Relaxed structures from a DFT study of an adlayer of NH3 on Al/Ir-terminated IrAl(110)

They can include metastable forms and reference structures, such as a clean host or a free molecule. Learned potentials proposed many of the starting structures, and made any amorphous part.

A slab (Al32H21Ir32N7), relaxed in rev-vdW-DF2 with the first 32 atoms held:
92
Lattice="10.4141 0 0 -3.4714 9.8185 0 0 0 22.5" pbc="T T F"
Ir 0.868 1.227 6
Al 3.471 1.227 6
Ir 6.075 1.227 6
Al 8.678 1.227 6
Al 0 3.682 6
Ir 2.603 3.682 6
Al 5.207 3.682 6
Ir 7.81 3.682 6
Ir -0.868 6.136 6
Al 1.736 6.136 6
Ir 4.339 6.136 6
Al 6.943 6.136 6
Al -1.736 8.591 6
Ir 0.868 8.591 6
Al 3.471 8.591 6
Ir 6.075 8.591 6
Al 0 0 8.126
Ir 2.603 0 8.126
Al 5.207 0 8.126
Ir 7.81 0 8.126
Ir -0.868 2.455 8.126
Al 1.736 2.455 8.126
Ir 4.339 2.455 8.126
Al 6.943 2.455 8.126
Al -1.736 4.909 8.126
Ir 0.868 4.909 8.126
Al 3.471 4.909 8.126
Ir 6.075 4.909 8.126
Ir -2.603 7.364 8.126
Al 0 7.364 8.126
Ir 2.603 7.364 8.126
Al 5.207 7.364 8.126
Ir 0.899 1.205 10.205
Ir 6.076 1.229 10.223
Ir 2.602 3.678 10.225
Ir 7.79 3.697 10.199
Ir -0.87 6.134 10.222
Ir 4.355 6.126 10.221
Ir 0.886 8.579 10.218
Ir 6.078 8.593 10.227
Al 3.484 1.224 10.293
Al 8.687 1.227 10.274
Al 0.002 3.673 10.273
Al 5.205 3.676 10.295
Al 1.741 6.129 10.292
Al 6.947 6.14 10.296
Al -1.728 8.58 10.293
Al 3.481 8.589 10.295
Al 6.986 2.453 12.336
Ir 9.531 2.465 12.305
Al -1.716 4.869 12.34
Al 3.479 4.907 12.347
Al 5.204 7.356 12.349
Ir 2.58 0.017 12.376
Al 0.037 0.054 12.382
Al 1.697 2.404 12.382
Ir 4.425 2.394 12.396
Ir 0.944 4.834 12.382
Ir 6.017 4.95 12.402
Ir -2.522 7.303 12.397
Al 0.014 7.328 12.36
Ir 2.553 7.397 12.388
Al 1.779 9.814 12.364
Ir 4.437 9.776 12.387
N 7.849 0.431 14.627
H 8.445 1.279 14.634
N 3.965 2.747 14.634
N 6.504 4.608 14.612
N 0.531 4.8 14.606
N 2.786 7.226 14.622
N 7.396 7.625 14.637
N -0.569 9.603 14.613
H -0.016 3.929 14.708
H 6.516 3.602 14.833
H 4.017 3.757 14.84
H 7.45 4.95 14.835
H 6.465 7.234 14.846
H 3.834 0.131 14.882
H 3.01 2.454 14.884
H 3.332 6.396 14.909
H -0.592 8.607 14.876
H 7.348 8.625 14.88
H 6.924 0.686 15.007
H -0.048 5.583 14.95
H 3.286 8.052 14.968
H 1.876 7.198 15.102
H 2.2 0.282 15.181
H 1.369 4.731 15.197
H 5.836 5.068 15.248
H 4.616 2.261 15.271
H -2.338 7.182 15.274
H 4.811 9.558 15.254

A slab (Al32H21Ir32N7), relaxed in rev-vdW-DF2 with the first 32 atoms held:
92
Lattice="10.4141 0 0 -3.4714 9.8185 0 0 0 22.5" pbc="T T F"
Ir 0.868 1.227 6
Al 3.471 1.227 6
Ir 6.075 1.227 6
Al 8.678 1.227 6
Al 0 3.682 6
Ir 2.603 3.682 6
Al 5.207 3.682 6
Ir 7.81 3.682 6
Ir -0.868 6.136 6
Al 1.736 6.136 6
Ir 4.339 6.136 6
Al 6.943 6.136 6
Al -1.736 8.591 6
Ir 0.868 8.591 6
Al 3.471 8.591 6
Ir 6.075 8.591 6
Al 0 0 8.126
Ir 2.603 0 8.126
Al 5.207 0 8.126
Ir 7.81 0 8.126
Ir -0.868 2.455 8.126
Al 1.736 2.455 8.126
Ir 4.339 2.455 8.126
Al 6.943 2.455 8.126
Al -1.736 4.909 8.126
Ir 0.868 4.909 8.126
Al 3.471 4.909 8.126
Ir 6.075 4.909 8.126
Ir -2.603 7.364 8.126
Al 0 7.364 8.126
Ir 2.603 7.364 8.126
Al 5.207 7.364 8.126
Ir 0.869 1.23 10.223
Ir 6.06 1.238 10.221
Ir 2.625 3.668 10.199
Ir 7.812 3.685 10.227
Ir 4.338 6.134 10.222
Ir -0.899 6.159 10.205
Ir 0.865 8.588 10.225
Ir 6.057 8.605 10.218
Al 3.466 1.223 10.295
Al 8.673 1.236 10.295
Al -0.003 3.69 10.274
Al 5.209 3.688 10.296
Al 1.727 6.136 10.273
Al 6.93 6.14 10.294
Al -1.743 8.602 10.293
Al 3.463 8.594 10.292
Al 5.202 0.007 12.347
Al 6.937 2.449 12.348
Al 1.721 2.495 12.337
Ir 0.883 4.899 12.306
Al 3.427 4.915 12.34
Al 10.396 0.039 12.364
Ir 2.517 0.061 12.396
Ir 4.397 2.414 12.401
Ir 9.474 2.534 12.388
Al -1.696 4.963 12.381
Ir 5.991 4.966 12.397
Ir -2.579 7.348 12.376
Al -0.035 7.311 12.383
Ir 2.507 7.411 12.382
Al 5.169 7.365 12.359
Ir 4.387 9.782 12.388
N 7.616 0.129 14.622
N -0.474 2.634 14.627
N 3.922 2.762 14.612
H 0.133 3.475 14.634
N 6.471 4.604 14.638
N 2.62 7.011 14.605
N 7.502 7.574 14.613
N -0.475 9.569 14.634
H 1.984 6.203 14.711
H 3.935 0.128 14.841
H 2.965 2.454 14.836
H 6.418 3.596 14.846
H 3.949 3.767 14.835
H 6.642 0.322 14.91
H 7.43 4.896 14.874
H 3.553 6.731 14.947
H 6.569 7.221 14.872
H -2.897 8.568 14.883
H -0.443 8.571 14.888
H 8.19 0.908 14.961
H 0.07 1.844 15.008
H 4.464 9.098 15.109
H 4.574 2.274 15.244
H -2.212 7.077 15.184
H 2.274 7.777 15.197
H 2.324 0.212 15.266
H 9.146 2.819 15.255
H 5.829 5.096 15.28

A slab (Al32H24Ir32N8), relaxed in rev-vdW-DF2 with the first 32 atoms held:
96
Lattice="10.4141 0 0 -3.4714 9.8185 0 0 0 22.5" pbc="T T F"
Ir 0.868 1.227 6
Al 3.471 1.227 6
Ir 6.075 1.227 6
Al 8.678 1.227 6
Al 0 3.682 6
Ir 2.603 3.682 6
Al 5.207 3.682 6
Ir 7.81 3.682 6
Ir -0.868 6.136 6
Al 1.736 6.136 6
Ir 4.339 6.136 6
Al 6.943 6.136 6
Al -1.736 8.591 6
Ir 0.868 8.591 6
Al 3.471 8.591 6
Ir 6.075 8.591 6
Al 0 0 8.126
Ir 2.603 0 8.126
Al 5.207 0 8.126
Ir 7.81 0 8.126
Ir -0.868 2.455 8.126
Al 1.736 2.455 8.126
Ir 4.339 2.455 8.126
Al 6.943 2.455 8.126
Al -1.736 4.909 8.126
Ir 0.868 4.909 8.126
Al 3.471 4.909 8.126
Ir 6.075 4.909 8.126
Ir -2.603 7.364 8.126
Al 0 7.364 8.126
Ir 2.603 7.364 8.126
Al 5.207 7.364 8.126
Ir 0.868 1.227 10.2
Ir 6.075 1.227 10.2
Al 0 3.682 10.239
Ir 2.605 3.681 10.2
Al 5.207 3.682 10.243
Ir 7.81 3.682 10.2
Ir -0.867 6.136 10.2
Ir 4.339 6.136 10.2
Al -1.735 8.591 10.24
Ir 0.869 8.591 10.2
Al 3.472 8.591 10.244
Ir 6.074 8.591 10.2
Al 3.472 1.226 10.272
Al 8.678 1.227 10.272
Al 1.736 6.136 10.272
Al 6.943 6.137 10.272
Ir -0.85 2.483 12.248
Ir 4.359 2.477 12.249
Ir 0.852 4.879 12.248
Ir 6.057 4.886 12.249
Ir -2.586 7.392 12.248
Ir -0.884 9.789 12.248
Ir 2.622 7.386 12.25
Ir 4.323 9.795 12.25
Al 5.199 0.009 12.636
Al 10.407 0.005 12.624
Al 1.744 2.449 12.62
Al 6.952 2.447 12.634
Al 3.463 4.917 12.634
Al 8.671 4.914 12.621
Al 0.008 7.358 12.623
Al 5.216 7.354 12.636
N 4.935 0.123 14.813
N 10.093 0.305 14.813
H 2.122 1.126 14.836
H -0.317 1.337 14.835
N 2.11 2.157 14.81
N 7.225 2.293 14.806
N 3.204 5.056 14.809
N 8.326 5.194 14.809
H 0.343 6.014 14.822
H -2.097 6.224 14.85
N 0.343 7.046 14.813
N 5.493 7.228 14.81
H 9.11 0.019 14.924
H 3.095 2.455 14.861
H 8.183 2.643 14.942
H 7.342 4.895 14.88
H 1.328 7.333 14.903
H 6.451 7.588 14.925
H 0.509 9.576 14.936
H 4.906 1.124 15.045
H 7.248 1.281 14.984
H 2.249 4.701 14.952
H 3.182 6.064 15.005
H 5.523 6.224 15.027
H 3.861 4.582 15.446
H 2.118 9.45 15.439
H 6.577 2.759 15.459
H 4.848 7.713 15.451
H 1.571 2.536 15.604
H -1.531 4.803 15.584
H -0.218 7.419 15.595
H -3.214 9.74 15.575

A slab (Al32H24Ir32N8), relaxed in rev-vdW-DF2 with the first 32 atoms held:
96
Lattice="10.4141 0 0 -3.4714 9.8185 0 0 0 22.5" pbc="T T F"
Ir 0.868 1.227 6
Al 3.471 1.227 6
Ir 6.075 1.227 6
Al 8.678 1.227 6
Al 0 3.682 6
Ir 2.603 3.682 6
Al 5.207 3.682 6
Ir 7.81 3.682 6
Ir -0.868 6.136 6
Al 1.736 6.136 6
Ir 4.339 6.136 6
Al 6.943 6.136 6
Al -1.736 8.591 6
Ir 0.868 8.591 6
Al 3.471 8.591 6
Ir 6.075 8.591 6
Al 0 0 8.126
Ir 2.603 0 8.126
Al 5.207 0 8.126
Ir 7.81 0 8.126
Ir -0.868 2.455 8.126
Al 1.736 2.455 8.126
Ir 4.339 2.455 8.126
Al 6.943 2.455 8.126
Al -1.736 4.909 8.126
Ir 0.868 4.909 8.126
Al 3.471 4.909 8.126
Ir 6.075 4.909 8.126
Ir -2.603 7.364 8.126
Al 0 7.364 8.126
Ir 2.603 7.364 8.126
Al 5.207 7.364 8.126
Ir 0.875 1.232 10.194
Ir 6.068 1.223 10.194
Al 8.678 1.227 10.249
Ir 2.601 3.681 10.196
Al 5.199 3.688 10.248
Ir 7.81 3.69 10.202
Ir -0.868 6.133 10.2
Ir 4.34 6.14 10.2
Al -1.727 8.585 10.248
Ir 0.87 8.592 10.196
Ir 6.075 8.583 10.202
Al 3.471 1.227 10.28
Al -0.003 3.675 10.263
Al 1.736 6.136 10.269
Al 6.943 6.136 10.289
Al 3.475 8.598 10.263
Ir 7.816 0.016 12.258
Ir 9.542 2.439 12.258
Ir 4.334 2.488 12.258
Ir 0.86 4.883 12.252
Ir 6.034 4.896 12.27
Ir -2.562 7.377 12.27
Ir 2.612 7.39 12.252
Ir -0.863 9.785 12.258
Al 0.007 0.013 12.42
Al 6.936 2.442 12.42
Al 8.67 4.922 12.643
Al 5.215 7.351 12.643
Al 5.209 0.033 12.725
Al 1.734 2.422 12.726
Al 3.445 4.907 12.669
Al 0.027 7.366 12.668
H 0.296 5.934 14.696
H 3.181 6.338 14.698
N 5.174 0.046 14.827
N 1.772 2.408 14.827
N 8.357 4.54 14.797
N 3.329 5.323 14.847
N 0.147 6.948 14.847
H 6.551 7.589 14.85
N 5.531 7.733 14.797
H 8.553 3.529 14.858
H 7.338 4.686 14.853
H 5.335 8.744 14.86
H 5.345 3.168 15.029
H -1.865 9.103 15.029
H 2.717 2.697 15.101
H 0.758 9.574 15.103
H 1.088 3.093 15.168
H 2.388 9.179 15.165
H 5.357 0.966 15.279
H 1.59 1.487 15.28
H 2.52 4.962 15.366
H 4.192 5.161 15.382
H -0.714 7.109 15.386
H 0.959 7.31 15.362
H -1.591 5.028 15.573
H 5.069 7.245 15.575
N 5.454 2.798 15.992
N -1.974 9.473 15.992
H 6.375 3.085 16.331
H -2.894 9.182 16.332
H 4.755 3.23 16.602
H -1.273 9.044 16.601

A slab (Al32H24Ir32N8), relaxed in rev-vdW-DF2 with the first 32 atoms held:
96
Lattice="10.4141 0 0 -3.4714 9.8185 0 0 0 22.5" pbc="T T F"
Ir 0.868 1.227 6
Al 3.471 1.227 6
Ir 6.075 1.227 6
Al 8.678 1.227 6
Al 0 3.682 6
Ir 2.603 3.682 6
Al 5.207 3.682 6
Ir 7.81 3.682 6
Ir -0.868 6.136 6
Al 1.736 6.136 6
Ir 4.339 6.136 6
Al 6.943 6.136 6
Al -1.736 8.591 6
Ir 0.868 8.591 6
Al 3.471 8.591 6
Ir 6.075 8.591 6
Al 0 0 8.126
Ir 2.603 0 8.126
Al 5.207 0 8.126
Ir 7.81 0 8.126
Ir -0.868 2.455 8.126
Al 1.736 2.455 8.126
Ir 4.339 2.455 8.126
Al 6.943 2.455 8.126
Al -1.736 4.909 8.126
Ir 0.868 4.909 8.126
Al 3.471 4.909 8.126
Ir 6.075 4.909 8.126
Ir -2.603 7.364 8.126
Al 0 7.364 8.126
Ir 2.603 7.364 8.126
Al 5.207 7.364 8.126
Ir 0.875 1.222 10.219
Ir 6.068 1.232 10.219
Ir 2.596 3.687 10.219
Ir 7.817 3.677 10.219
Ir -0.875 6.141 10.219
Ir 4.346 6.131 10.219
Ir 0.875 8.586 10.219
Ir 6.068 8.596 10.219
Al 3.471 1.227 10.287
Al 8.678 1.227 10.287
Al 0 3.682 10.287
Al 5.207 3.682 10.287
Al 1.736 6.136 10.287
Al 6.943 6.136 10.287
Al -1.736 8.591 10.287
Al 3.471 8.591 10.287
Al 0 0 12.335
Al 5.207 0 12.335
Al 1.736 2.455 12.334
Al 6.943 2.455 12.334
Al -1.736 4.909 12.335
Al 3.471 4.909 12.335
Al 0 7.364 12.334
Al 5.207 7.364 12.334
Ir 2.525 0.055 12.392
Ir 4.417 2.399 12.392
Ir 9.468 2.51 12.392
Ir 0.946 4.854 12.392
Ir 5.996 4.964 12.392
Ir -2.525 7.308 12.392
Ir 2.525 7.419 12.392
Ir 4.417 9.763 12.392
N 7.45 0.261 14.621
N -0.501 2.201 14.621
N 3.974 2.709 14.621
N 6.437 4.649 14.621
N 0.507 5.17 14.621
N 2.97 7.11 14.621
N 7.444 7.617 14.621
N -0.508 9.558 14.621
H 3.911 0.073 14.857
H 9.915 1.197 14.857
H 7.459 1.266 14.851
H 3.029 2.366 14.851
H 0.444 2.545 14.851
H 6.429 3.643 14.851
H 3.973 3.713 14.857
H -0.44 4.836 14.857
H 7.384 4.982 14.856
H 2.971 6.106 14.856
H 0.514 6.175 14.851
H 6.499 7.274 14.851
H 3.915 7.452 14.851
H -2.973 8.621 14.857
H -0.517 8.553 14.851
H 3.032 9.746 14.857
H 2.296 0.214 15.25
H 4.642 2.237 15.251
H 9.245 2.673 15.251
H 1.175 4.698 15.251
H 5.769 5.121 15.251
H -2.302 7.146 15.252
H 2.301 7.582 15.251
H 4.647 9.606 15.251

A slab (Al32H24Ir32N8), relaxed in rev-vdW-DF2 with the first 32 atoms held:
96
Lattice="10.4141 0 0 -3.4714 9.8185 0 0 0 22.5" pbc="T T F"
Ir 0.868 1.227 6
Al 3.471 1.227 6
Ir 6.075 1.227 6
Al 8.678 1.227 6
Al 0 3.682 6
Ir 2.603 3.682 6
Al 5.207 3.682 6
Ir 7.81 3.682 6
Ir -0.868 6.136 6
Al 1.736 6.136 6
Ir 4.339 6.136 6
Al 6.943 6.136 6
Al -1.736 8.591 6
Ir 0.868 8.591 6
Al 3.471 8.591 6
Ir 6.075 8.591 6
Al 0 0 8.126
Ir 2.603 0 8.126
Al 5.207 0 8.126
Ir 7.81 0 8.126
Ir -0.868 2.455 8.126
Al 1.736 2.455 8.126
Ir 4.339 2.455 8.126
Al 6.943 2.455 8.126
Al -1.736 4.909 8.126
Ir 0.868 4.909 8.126
Al 3.471 4.909 8.126
Ir 6.075 4.909 8.126
Ir -2.603 7.364 8.126
Al 0 7.364 8.126
Ir 2.603 7.364 8.126
Al 5.207 7.364 8.126
Ir 0.875 1.222 10.219
Ir 6.068 1.232 10.219
Ir 2.596 3.687 10.219
Ir 7.817 3.677 10.219
Ir -0.875 6.141 10.219
Ir 4.346 6.132 10.219
Ir 0.875 8.586 10.219
Ir 6.068 8.596 10.219
Al 3.471 1.228 10.287
Al 8.678 1.228 10.287
Al 0 3.682 10.287
Al 5.207 3.682 10.287
Al 1.736 6.137 10.287
Al 6.943 6.137 10.287
Al -1.736 8.591 10.287
Al 3.471 8.591 10.287
Al 0 0.001 12.335
Al 5.207 0 12.335
Al 1.735 2.455 12.335
Al 6.942 2.455 12.335
Al -1.736 4.91 12.335
Al 3.471 4.909 12.335
Al 0 7.364 12.335
Al 5.207 7.364 12.335
Ir 2.525 0.055 12.392
Ir 4.417 2.4 12.392
Ir 9.468 2.511 12.392
Ir 0.946 4.855 12.391
Ir 5.996 4.965 12.392
Ir -2.526 7.309 12.392
Ir 2.525 7.419 12.391
Ir 4.417 9.764 12.392
N 7.446 0.257 14.621
N -0.505 2.198 14.62
N 3.975 2.712 14.621
N 6.438 4.652 14.621
N 0.505 5.166 14.621
N 2.967 7.107 14.62
N 7.447 7.622 14.62
N -0.504 9.561 14.62
H 3.913 0.08 14.854
H 9.903 1.193 14.854
H 7.45 1.261 14.855
H 3.029 2.374 14.854
H 0.441 2.534 14.854
H 6.435 3.648 14.854
H 3.979 3.717 14.854
H -0.442 4.83 14.854
H 7.385 4.99 14.854
H 2.96 6.103 14.852
H 0.511 6.171 14.855
H 6.501 7.283 14.853
H 3.914 7.442 14.853
H -2.964 8.626 14.854
H -0.509 8.557 14.853
H 3.028 9.738 14.853
H 2.299 0.216 15.25
H 9.241 2.672 15.25
H 2.301 7.583 15.249
H 4.644 2.239 15.251
H 1.172 4.691 15.251
H 5.771 5.125 15.251
H -2.299 7.149 15.25
H 4.641 9.601 15.251
